Relaxed structures: Pm-3m TbZn(111) on Fddd TiSi2(010)

1 cell of TbZn(111) on 1 of TiSi2(010), with [1-10] along [100]; the film is strained by −2.1% and −4.7% in the plane and +2.8% along its normal. The learned potential PET-MAD placed the film on the substrate, for up to three pairs of terminations. DFT then relaxed up to 6 Å on each side of the interface, with the rest of the substrate held and the rest of the film rigid, and the same atoms of each slab alone.

The strained slab of Pm-3m TbZn(111) alone (6 Tb and 6 Zn atoms), relaxed in r2SCAN+rVV10:
12
Lattice="4.7772 0 0 2.3886 4.2541 0 0 0 25.6" pbc="T T F"
Tb 1.311 0.727 7.307
Zn 3.699 2.152 8.337
Tb 6.077 3.59 9.405
Zn 1.288 0.765 10.371
Tb 3.676 2.196 11.507
Zn 6.065 3.623 12.49
Tb 1.293 0.805 13.501
Zn 3.683 2.232 14.566
Tb 6.069 3.654 15.593
Zn 1.29 0.826 16.761
Tb 3.681 2.263 17.797
Zn 6.07 3.725 18.38

The interface (12 Si, 6 Tb, 6 Ti and 6 Zn atoms), relaxed in r2SCAN+rVV10:
30
Lattice="4.7772 0 0 2.3886 4.2541 0 0 0 38.4" pbc="T T F"
Si 3.573 2.115 7.422
Ti 2.394 4.252 7.956
Si 5.971 2.13 8.698
Si 2.391 0 9.102
Ti 3.581 2.128 10.03
Si 4.777 0.001 10.712
Si 5.968 2.126 11.27
Ti 2.389 0.001 12.003
Si 3.583 2.127 12.727
Si 0 0 13.349
Ti 1.194 2.121 14.102
Si 4.772 4.245 14.771
Si 3.582 2.113 15.407
Ti 2.38 4.236 16.095
Si 1.197 2.108 16.848
Si 4.741 4.222 17.568
Ti 3.603 2.068 18.141
Si 7.074 4.159 18.775
Zn 1.298 2.022 19.513
Tb 4.488 3.947 20.695
Zn 4.511 1.161 21.571
Tb 2.077 2.517 22.73
Zn 4.454 3.918 23.855
Tb 4.459 1.106 24.761
Zn 2.067 2.547 25.811
Tb 4.459 3.974 26.83
Zn 4.46 1.147 27.951
Tb 2.066 2.572 28.986
Zn 4.453 4.006 30.025
Tb 4.449 1.169 31.035

The strained slab of Pm-3m TbZn(111) alone (6 Tb and 6 Zn atoms), relaxed in r2SCAN+rVV10:
12
Lattice="4.7772 0 0 2.3886 4.2541 0 0 0 25.6" pbc="T T F"
Zn 1.969 2.302 7.215
Tb 4.371 3.768 7.944
Zn 4.372 0.957 8.868
Tb 1.97 2.37 10.07
Zn 4.361 3.798 11.092
Tb 4.357 0.974 12.16
Zn 1.971 2.41 13.15
Tb 4.363 3.838 14.168
Zn 4.364 1.011 15.29
Tb 1.97 2.435 16.325
Zn 4.357 3.87 17.364
Tb 4.354 1.033 18.374
